Relaxed crystal structures

Dy3NTe3 (P21/c), relaxed in r2SCAN+rVV10:
{"group": "P2_1/c", "cell": {"a": 8.064, "b": 11.909, "c": 8.624, "beta": 109.05}, "sites": [["Dy", "4e", 0.1025, 0.0231, 0.3621], ["Dy", "4e", 0.2679, 0.7089, 0.1545], ["Dy", "4e", 0.3394, 0.0881, 0.7952], ["N", "4e", 0.1733, 0.5348, 0.1238], ["Te", "4e", 0.0072, 0.2339, 0.6873], ["Te", "4e", 0.2757, 0.5191, 0.5857], ["Te", "4e", 0.4532, 0.1908, 0.517]]}

Dy3SbO3 (C2/m), relaxed in r2SCAN+rVV10:
{"group": "C2/m", "cell": {"a": 12.993, "b": 3.851, "c": 11.624, "beta": 118.5}, "sites": [["Dy", "4i", 0.1203, 0, 0.4421], ["Dy", "4i", 0.1287, 0, 0.9004], ["Dy", "4i", 0.3448, 0, 0.7938], ["Sb", "4i", 0.3802, 0, 0.3189], ["O", "4i", 0.0629, 0, 0.1941], ["O", "4i", 0.311, 0, 0.5908], ["O", "4i", 0.3385, 0, 0.9871]]}

Nd3NS3 (Pnma), relaxed in r2SCAN+rVV10:
{"group": "Pnma", "cell": {"a": 12.167, "b": 4.026, "c": 13.058}, "sites": [["Nd", "4c", 0.04, 0.25, 0.1492], ["Nd", "4c", 0.0846, 0.25, 0.6269], ["Nd", "4c", 0.2233, 0.25, 0.8668], ["N", "4c", 0.047, 0.25, 0.7979], ["S", "4c", 0.0812, 0.25, 0.3932], ["S", "4c", 0.2689, 0.25, 0.1979], ["S", "4c", 0.3601, 0.25, 0.4974]]}

Dy3NSe3 (Pnma), relaxed in r2SCAN+rVV10:
{"group": "Pnma", "cell": {"a": 12.473, "b": 3.919, "c": 13.086}, "sites": [["Dy", "4c", 0.0441, 0.25, 0.1498], ["Dy", "4c", 0.0612, 0.25, 0.6331], ["Dy", "4c", 0.2021, 0.25, 0.8569], ["N", "4c", 0.0347, 0.25, 0.7965], ["Se", "4c", 0.0983, 0.25, 0.3986], ["Se", "4c", 0.2767, 0.25, 0.1861], ["Se", "4c", 0.3706, 0.25, 0.4935]]}

Sm3SbO3 (C2/m), relaxed in r2SCAN+rVV10:
{"group": "C2/m", "cell": {"a": 13.373, "b": 3.966, "c": 11.941, "beta": 118.71}, "sites": [["Sm", "4i", 0.1194, 0, 0.4422], ["Sm", "4i", 0.1289, 0, 0.8986], ["Sm", "4i", 0.3457, 0, 0.7937], ["Sb", "4i", 0.3785, 0, 0.3188], ["O", "4i", 0.0637, 0, 0.1998], ["O", "4i", 0.3108, 0, 0.5897], ["O", "4i", 0.3396, 0, 0.9886]]}

Dy3BiO3 (C2/m), relaxed in r2SCAN+rVV10:
{"group": "C2/m", "cell": {"a": 13.037, "b": 3.888, "c": 11.659, "beta": 118.55}, "sites": [["Dy", "4i", 0.1218, 0, 0.4402], ["Dy", "4i", 0.1294, 0, 0.9033], ["Dy", "4i", 0.3477, 0, 0.7959], ["Bi", "4i", 0.3803, 0, 0.3197], ["O", "4i", 0.0622, 0, 0.1931], ["O", "4i", 0.3109, 0, 0.5916], ["O", "4i", 0.3398, 0, 0.9877]]}

Pr3NSe3 (Pnma), relaxed in r2SCAN+rVV10:
{"group": "Pnma", "cell": {"a": 12.861, "b": 4.158, "c": 13.53}, "sites": [["Pr", "4c", 0.0385, 0.25, 0.1529], ["Pr", "4c", 0.0759, 0.25, 0.63], ["Pr", "4c", 0.2142, 0.25, 0.8645], ["N", "4c", 0.0454, 0.25, 0.7968], ["Se", "4c", 0.089, 0.25, 0.3921], ["Se", "4c", 0.2713, 0.25, 0.1925], ["Se", "4c", 0.3662, 0.25, 0.4986]]}

Tb3NS3 (Pnma), relaxed in r2SCAN+rVV10:
{"group": "Pnma", "cell": {"a": 11.927, "b": 3.834, "c": 12.817}, "sites": [["Tb", "4c", 0.0471, 0.25, 0.144], ["Tb", "4c", 0.0685, 0.25, 0.6309], ["Tb", "4c", 0.2129, 0.25, 0.8606], ["N", "4c", 0.0361, 0.25, 0.798], ["S", "4c", 0.0926, 0.25, 0.3995], ["S", "4c", 0.275, 0.25, 0.1916], ["S", "4c", 0.3663, 0.25, 0.4916]]}

Sc3SbTe3 (I4132), relaxed in r2SCAN+rVV10:
{"group": "I4_132", "cell": {"a": 11.689}, "sites": [["Sc", "24g", 0.125, 0.126, 0.376], ["Sb", "8a", 0.125, 0.125, 0.125], ["Te", "24h", 0.125, 0.3749, 0.8751]]}

Sc3AsTe3 (P21/m), relaxed in r2SCAN+rVV10:
{"group": "P2_1/m", "cell": {"a": 8.153, "b": 4.019, "c": 11.395, "beta": 89.94}, "sites": [["Sc", "2e", 0.1091, 0.25, 0.1208], ["Sc", "2e", 0.1288, 0.25, 0.63], ["Sc", "2e", 0.6458, 0.25, 0.1304], ["As", "2e", 0.1215, 0.25, 0.8784], ["Te", "2e", 0.1306, 0.25, 0.3718], ["Te", "2e", 0.6213, 0.25, 0.3742], ["Te", "2e", 0.6255, 0.25, 0.8736]]}
